Relaxed structures: Fm-3m MgO(100) on F-43m YNiBi(110)

10 cells of MgO(100) on 3 of YNiBi(110), with [01-3] along [001]; the film is strained by +3.0% and −2.9% in the plane and +0.2% along its normal. The learned potential PET-MAD placed the film on the substrate, for up to three pairs of terminations. DFT then relaxed up to 6 Å on each side of the interface, with the rest of the substrate held and the rest of the film rigid, and the same atoms of each slab alone.

The interface (30 Bi, 90 Mg, 30 Ni, 90 O and 30 Y atoms), relaxed in r2SCAN+rVV10:
270
Lattice="0 6.4275 0 -13.6348 0 0 0 0 53.76" pbc="T T F"
Bi -11.362 0.04 6.684
Bi -6.817 0.04 6.684
Bi -2.272 0.04 6.684
Y -11.365 3.206 6.855
Y -6.82 3.206 6.855
Y -2.275 3.206 6.855
Ni -9.093 1.529 7.009
Ni -4.548 1.529 7.009
Ni -0.004 1.529 7.009
Bi -9.092 3.231 9.092
Bi -4.548 3.231 9.092
Bi -0.003 3.231 9.092
Ni -11.363 4.821 9.062
Ni -6.818 4.821 9.062
Ni -2.273 4.821 9.062
Y -9.091 6.426 9.072
Y -4.546 6.426 9.072
Y -0.001 6.426 9.072
Bi -11.362 0 11.369
Bi -6.817 0 11.369
Bi -2.272 0 11.369
Ni -9.09 1.607 11.369
Ni -4.545 1.607 11.369
Ni 0 1.607 11.369
Y -11.362 3.214 11.369
Y -6.817 3.214 11.369
Y -2.272 3.214 11.369
Y -9.09 0 13.641
Y -4.545 0 13.641
Y 0 0 13.641
Bi -9.09 3.214 13.641
Bi -4.545 3.214 13.641
Bi 0 3.214 13.641
Ni -11.362 4.821 13.641
Ni -6.817 4.821 13.641
Ni -2.272 4.821 13.641
Bi -11.362 0 15.914
Bi -6.817 0 15.914
Bi -2.272 0 15.914
Ni -9.09 1.607 15.914
Ni -4.545 1.607 15.914
Ni 0 1.607 15.914
Y -11.362 3.214 15.914
Y -6.817 3.214 15.914
Y -2.272 3.214 15.914
Y -9.09 0 18.186
Y -4.545 0 18.186
Y 0 0 18.186
Bi -9.09 3.214 18.186
Bi -4.545 3.214 18.186
Bi 0 3.214 18.186
Ni -11.362 4.821 18.186
Ni -6.817 4.821 18.186
Ni -2.272 4.821 18.186
Bi -11.362 0 20.459
Bi -6.817 0 20.459
Bi -2.272 0 20.459
Ni -9.09 1.607 20.459
Ni -4.545 1.607 20.459
Ni 0 1.607 20.459
Y -11.362 3.214 20.459
Y -6.817 3.214 20.459
Y -2.272 3.214 20.459
Bi -13.623 3.192 22.72
Bi -9.089 3.213 22.734
Bi -4.556 3.212 22.716
Ni -11.355 4.828 22.725
Ni -6.827 4.84 22.728
Ni -2.269 4.824 22.701
Y -13.615 6.402 22.724
Y -4.551 6.415 22.747
Y -9.102 0 22.756
Y -2.268 3.205 24.949
Bi -2.201 0.026 24.986
Ni -13.614 1.547 24.971
Ni -9.116 1.606 25.004
Ni -4.546 1.566 24.979
Y -11.374 3.241 25.001
Y -6.811 3.279 25.025
Bi -11.383 0.043 25.066
Bi -6.869 0.08 25.052
Ni -2.266 4.737 27.01
Y -4.479 0.026 27.148
Ni -6.796 4.89 27.149
Ni -11.361 4.793 27.181
Bi -0.048 3.038 27.26
Bi -4.52 3.242 27.274
Bi -9.074 3.338 27.254
Y -9.189 0.151 27.469
Y -13.628 6.175 27.498
O -9.376 0.522 29.804
O -13.567 5.845 29.828
Mg -10.112 2.558 30.138
O -2.664 0.611 30.245
Mg -3.335 2.55 30.23
Mg -12.835 3.8 30.152
Mg -6.024 3.803 30.241
Mg -2.018 5.098 30.23
Mg -11.47 6.393 30.194
Mg -7.337 1.257 30.292
Mg -0.612 1.345 30.264
O -12.119 1.878 30.287
O -10.816 4.483 30.279
Mg -8.713 5.026 30.29
O -6.705 5.742 30.285
O -5.362 1.856 30.358
O -8.055 3.138 30.373
O -1.286 3.224 30.352
O -4.013 4.491 30.355
Mg -4.688 6.385 30.455
Mg -12.153 1.907 32.332
O -12.854 3.858 32.342
Mg -10.814 4.452 32.339
O -11.481 6.392 32.334
Mg -9.447 0.605 32.449
Mg -2.616 0.624 32.383
O -7.434 1.215 32.401
O -0.562 1.239 32.354
Mg -5.35 1.908 32.416
O -10.114 2.504 32.355
O -3.303 2.535 32.412
Mg -8.08 3.162 32.391
Mg -1.263 3.201 32.37
O -6.04 3.82 32.425
Mg -3.989 4.451 32.41
O -8.78 5.125 32.372
O -1.912 5.144 32.381
Mg -6.726 5.731 32.407
Mg -13.532 5.758 32.419
O -4.673 6.393 32.456
O -9.457 0.604 34.5
O -2.61 0.615 34.498
Mg -7.396 1.248 34.499
Mg -0.574 1.261 34.484
O -12.168 1.897 34.47
O -5.359 1.894 34.506
Mg -10.132 2.54 34.484
Mg -3.3 2.537 34.493
O -8.092 3.175 34.491
O -1.247 3.187 34.482
Mg -12.847 3.822 34.477
Mg -6.035 3.823 34.499
O -10.81 4.464 34.473
O -3.978 4.466 34.504
Mg -8.768 5.101 34.494
Mg -1.941 5.114 34.49
O -6.729 5.746 34.504
O -13.52 5.758 34.489
Mg -11.491 6.394 34.485
Mg -4.667 6.394 34.504
Mg -9.442 0.61 36.593
Mg -2.625 0.61 36.593
O -7.397 1.253 36.593
O -0.579 1.253 36.593
Mg -12.169 1.896 36.593
Mg -5.351 1.896 36.593
O -10.124 2.539 36.593
O -3.306 2.539 36.593
Mg -8.079 3.181 36.593
Mg -1.261 3.181 36.593
O -12.851 3.824 36.593
O -6.033 3.824 36.593
Mg -10.805 4.467 36.593
Mg -3.988 4.467 36.593
O -8.76 5.11 36.593
O -1.943 5.11 36.593
Mg -13.532 5.752 36.593
Mg -6.715 5.752 36.593
O -11.487 6.395 36.593
O -4.67 6.395 36.593
O -9.442 0.61 38.69
O -2.625 0.61 38.69
Mg -7.397 1.253 38.69
Mg -0.579 1.253 38.69
O -12.169 1.896 38.69
O -5.351 1.896 38.69
Mg -10.124 2.539 38.69
Mg -3.306 2.539 38.69
O -8.079 3.181 38.69
O -1.261 3.181 38.69
Mg -12.851 3.824 38.69
Mg -6.033 3.824 38.69
O -10.805 4.467 38.69
O -3.988 4.467 38.69
Mg -8.76 5.11 38.69
Mg -1.943 5.11 38.69
O -13.532 5.752 38.69
O -6.715 5.752 38.69
Mg -11.487 6.395 38.69
Mg -4.67 6.395 38.69
Mg -9.442 0.61 40.786
Mg -2.625 0.61 40.786
O -7.397 1.253 40.786
O -0.579 1.253 40.786
Mg -12.169 1.896 40.786
Mg -5.351 1.896 40.786
O -10.124 2.539 40.786
O -3.306 2.539 40.786
Mg -8.079 3.181 40.786
Mg -1.261 3.181 40.786
O -12.851 3.824 40.786
O -6.033 3.824 40.786
Mg -10.805 4.467 40.786
Mg -3.988 4.467 40.786
O -8.76 5.11 40.786
O -1.943 5.11 40.786
Mg -13.532 5.752 40.786
Mg -6.715 5.752 40.786
O -11.487 6.395 40.786
O -4.67 6.395 40.786
O -9.444 0.61 42.868
O -2.626 0.61 42.868
Mg -7.399 1.252 42.885
Mg -0.581 1.252 42.885
O -12.17 1.895 42.868
O -5.353 1.895 42.868
Mg -10.126 2.538 42.885
Mg -3.308 2.538 42.885
O -8.08 3.181 42.868
O -1.263 3.181 42.868
Mg -12.852 3.823 42.885
Mg -6.035 3.823 42.885
O -10.807 4.466 42.868
O -3.99 4.466 42.868
Mg -8.762 5.109 42.885
Mg -1.945 5.109 42.885
O -13.534 5.752 42.868
O -6.716 5.752 42.868
Mg -11.489 6.394 42.885
Mg -4.672 6.394 42.885
Mg -9.441 0.611 44.979
Mg -2.623 0.611 44.979
O -7.399 1.253 44.961
O -0.581 1.253 44.961
Mg -12.168 1.896 44.979
Mg -5.35 1.896 44.979
O -10.126 2.539 44.961
O -3.308 2.539 44.961
Mg -8.077 3.182 44.979
Mg -1.26 3.182 44.979
O -12.853 3.824 44.961
O -6.035 3.824 44.961
Mg -10.804 4.468 44.979
Mg -3.987 4.468 44.979
O -8.762 5.109 44.961
O -1.945 5.109 44.961
Mg -13.531 5.753 44.979
Mg -6.714 5.753 44.979
O -11.489 6.395 44.961
O -4.672 6.395 44.961
O -9.442 0.611 47.083
O -2.625 0.611 47.083
Mg -7.396 1.254 47.067
Mg -0.579 1.254 47.067
O -12.169 1.896 47.083
O -5.352 1.896 47.083
Mg -10.123 2.539 47.067
Mg -3.306 2.539 47.067
O -8.079 3.182 47.083
O -1.261 3.182 47.083
Mg -12.85 3.825 47.067
Mg -6.033 3.825 47.067
O -10.806 4.467 47.083
O -3.988 4.467 47.083
Mg -8.76 5.11 47.067
Mg -1.942 5.11 47.067
O -13.533 5.753 47.083
O -6.715 5.753 47.083
Mg -11.487 6.396 47.067
Mg -4.669 6.396 47.067

The strained slab of Fm-3m MgO(100) alone (90 Mg and 90 O atoms), relaxed in r2SCAN+rVV10:
180
Lattice="0 6.4275 0 -13.6348 0 0 0 0 30.24" pbc="T T F"
O -9.44 0.617 6.699
O -2.622 0.617 6.699
Mg -7.395 1.26 6.74
Mg -0.577 1.26 6.74
O -12.167 1.902 6.699
O -5.349 1.902 6.699
Mg -10.121 2.545 6.74
Mg -3.304 2.545 6.74
O -8.076 3.188 6.699
O -1.259 3.188 6.699
Mg -12.848 3.831 6.74
Mg -6.031 3.831 6.74
O -10.803 4.473 6.699
O -3.986 4.473 6.699
Mg -8.758 5.116 6.74
Mg -1.941 5.116 6.74
O -13.53 5.759 6.699
O -6.713 5.759 6.699
Mg -11.485 6.402 6.74
Mg -4.668 6.402 6.74
Mg -9.44 0.617 8.819
Mg -2.622 0.617 8.819
O -7.395 1.26 8.826
O -0.577 1.26 8.826
Mg -12.167 1.902 8.819
Mg -5.349 1.902 8.819
O -10.121 2.545 8.826
O -3.304 2.545 8.826
Mg -8.076 3.188 8.819
Mg -1.259 3.188 8.819
O -12.848 3.83 8.826
O -6.031 3.83 8.826
Mg -10.803 4.473 8.819
Mg -3.986 4.473 8.819
O -8.758 5.116 8.826
O -1.941 5.116 8.826
Mg -13.53 5.759 8.819
Mg -6.713 5.759 8.819
O -11.485 6.402 8.826
O -4.668 6.402 8.826
O -9.44 0.617 10.923
O -2.622 0.617 10.923
Mg -7.394 1.26 10.924
Mg -0.577 1.26 10.924
O -12.167 1.902 10.923
O -5.349 1.902 10.923
Mg -10.121 2.545 10.924
Mg -3.304 2.545 10.924
O -8.076 3.188 10.923
O -1.259 3.188 10.923
Mg -12.848 3.83 10.924
Mg -6.031 3.83 10.924
O -10.803 4.473 10.923
O -3.986 4.473 10.923
Mg -8.758 5.116 10.924
Mg -1.941 5.116 10.924
O -13.53 5.759 10.923
O -6.713 5.759 10.923
Mg -11.485 6.402 10.924
Mg -4.668 6.402 10.924
Mg -9.44 0.617 13.023
Mg -2.622 0.617 13.023
O -7.394 1.259 13.023
O -0.577 1.259 13.023
Mg -12.167 1.902 13.023
Mg -5.349 1.902 13.023
O -10.121 2.545 13.023
O -3.304 2.545 13.023
Mg -8.076 3.188 13.023
Mg -1.259 3.188 13.023
O -12.848 3.83 13.023
O -6.031 3.83 13.023
Mg -10.803 4.473 13.023
Mg -3.986 4.473 13.023
O -8.758 5.116 13.023
O -1.941 5.116 13.023
Mg -13.53 5.759 13.023
Mg -6.713 5.759 13.023
O -11.485 6.401 13.023
O -4.668 6.401 13.023
O -9.44 0.617 15.12
O -2.622 0.617 15.12
Mg -7.394 1.259 15.12
Mg -0.577 1.259 15.12
O -12.167 1.902 15.12
O -5.349 1.902 15.12
Mg -10.121 2.545 15.12
Mg -3.304 2.545 15.12
O -8.076 3.188 15.12
O -1.259 3.188 15.12
Mg -12.848 3.83 15.12
Mg -6.031 3.83 15.12
O -10.803 4.473 15.12
O -3.986 4.473 15.12
Mg -8.758 5.116 15.12
Mg -1.941 5.116 15.12
O -13.53 5.759 15.12
O -6.713 5.759 15.12
Mg -11.485 6.401 15.12
Mg -4.668 6.401 15.12
Mg -9.44 0.617 17.217
Mg -2.622 0.617 17.217
O -7.394 1.259 17.217
O -0.577 1.259 17.217
Mg -12.167 1.902 17.217
Mg -5.349 1.902 17.217
O -10.121 2.545 17.217
O -3.304 2.545 17.217
Mg -8.076 3.188 17.217
Mg -1.259 3.188 17.217
O -12.848 3.83 17.217
O -6.031 3.83 17.217
Mg -10.803 4.473 17.217
Mg -3.986 4.473 17.217
O -8.758 5.116 17.217
O -1.941 5.116 17.217
Mg -13.53 5.759 17.217
Mg -6.713 5.759 17.217
O -11.485 6.401 17.217
O -4.668 6.401 17.217
O -9.441 0.616 19.299
O -2.624 0.616 19.299
Mg -7.396 1.259 19.316
Mg -0.579 1.259 19.316
O -12.168 1.902 19.299
O -5.351 1.902 19.299
Mg -10.123 2.544 19.316
Mg -3.306 2.544 19.316
O -8.078 3.187 19.299
O -1.26 3.187 19.299
Mg -12.85 3.83 19.316
Mg -6.033 3.83 19.316
O -10.805 4.473 19.299
O -3.987 4.473 19.299
Mg -8.76 5.115 19.316
Mg -1.942 5.115 19.316
O -13.532 5.758 19.299
O -6.714 5.758 19.299
Mg -11.487 6.401 19.316
Mg -4.669 6.401 19.316
Mg -9.439 0.617 21.41
Mg -2.621 0.617 21.41
O -7.397 1.259 21.392
O -0.579 1.259 21.392
Mg -12.165 1.903 21.41
Mg -5.348 1.903 21.41
O -10.123 2.545 21.392
O -3.306 2.545 21.392
Mg -8.075 3.188 21.41
Mg -1.258 3.188 21.41
O -12.85 3.83 21.392
O -6.033 3.83 21.392
Mg -10.802 4.474 21.41
Mg -3.985 4.474 21.41
O -8.76 5.116 21.392
O -1.943 5.116 21.392
Mg -13.529 5.759 21.41
Mg -6.712 5.759 21.41
O -11.487 6.401 21.392
O -4.67 6.401 21.392
O -9.44 0.617 23.514
O -2.623 0.617 23.514
Mg -7.394 1.26 23.498
Mg -0.576 1.26 23.498
O -12.167 1.903 23.514
O -5.349 1.903 23.514
Mg -10.121 2.545 23.498
Mg -3.303 2.545 23.498
O -8.076 3.188 23.514
O -1.259 3.188 23.514
Mg -12.848 3.831 23.498
Mg -6.03 3.831 23.498
O -10.803 4.474 23.514
O -3.986 4.474 23.514
Mg -8.757 5.116 23.498
Mg -1.94 5.116 23.498
O -13.53 5.759 23.514
O -6.713 5.759 23.514
Mg -11.484 6.402 23.498
Mg -4.667 6.402 23.498
